Relaxed point defects in PbCdTeO6 (P-31c)

Each is one defect in a periodic cell, named by the atoms that it adds and removes. Nearby atoms may have rearranged, and its site needn't be the most stable one. Unless it was free, the lattice is the bulk crystal's, which may come from another functional.

One O vacancy (Cd6O35Pb6Te6), relaxed in r2SCAN:
53
Lattice="8.1694 4.7166 0 -8.1694 4.7166 0 27.2315 0 8.96" pbc="T T T"
Pb -2.724 4.656 0.029
Pb 2.721 4.764 0.002
Pb 8.207 4.711 0.12
O 4.279 1.549 1.098
O 7.342 2.759 1.076
O -0.825 4.795 1.15
O 6.848 6.426 1.085
O 2.013 2.967 1.183
O 4.566 4.948 1.183
O 1.636 6.271 1.208
O 4.489 7.781 1.256
Te 8.148 1.485 2.214
Cd 5.544 3.21 2.205
Te 5.383 6.359 2.259
Cd 8.174 7.76 2.28
Te 11.063 6.458 2.364
Cd 10.838 3.172 2.56
O 9.333 5.849 2.845
O 8.824 3.003 3.266
O 17.193 4.871 3.323
O 6.35 4.979 3.275
O 11.8 5.006 3.33
O 14.714 6.202 3.307
O 12.011 1.508 3.415
O 14.347 3.026 3.354
O 11.741 7.805 3.433
Pb 8.113 4.664 4.548
Pb 13.705 4.736 4.541
Pb 19.03 4.771 4.621
O 17.896 3.097 5.504
O 10.086 4.557 5.53
O 15.546 1.755 5.555
O 12.497 3.25 5.576
O 15.567 4.524 5.636
O 20.981 4.5 5.627
O 12.887 6.426 5.63
O 18.254 6.554 5.565
O 15.233 7.866 5.677
Cd 19.051 1.603 6.741
Te 16.331 3.122 6.715
Te 21.793 3.115 6.743
Cd 21.771 6.296 6.718
Te 19.088 7.929 6.691
Cd 16.402 6.253 6.858
O 25.622 3.279 7.728
O 19.814 6.536 7.725
O 22.598 1.724 7.829
O 20.227 3.118 7.779
O 17.256 4.414 7.758
O 28.085 4.568 7.803
O 25.204 6.366 7.75
O 22.892 7.925 7.788
O 22.579 4.503 7.88
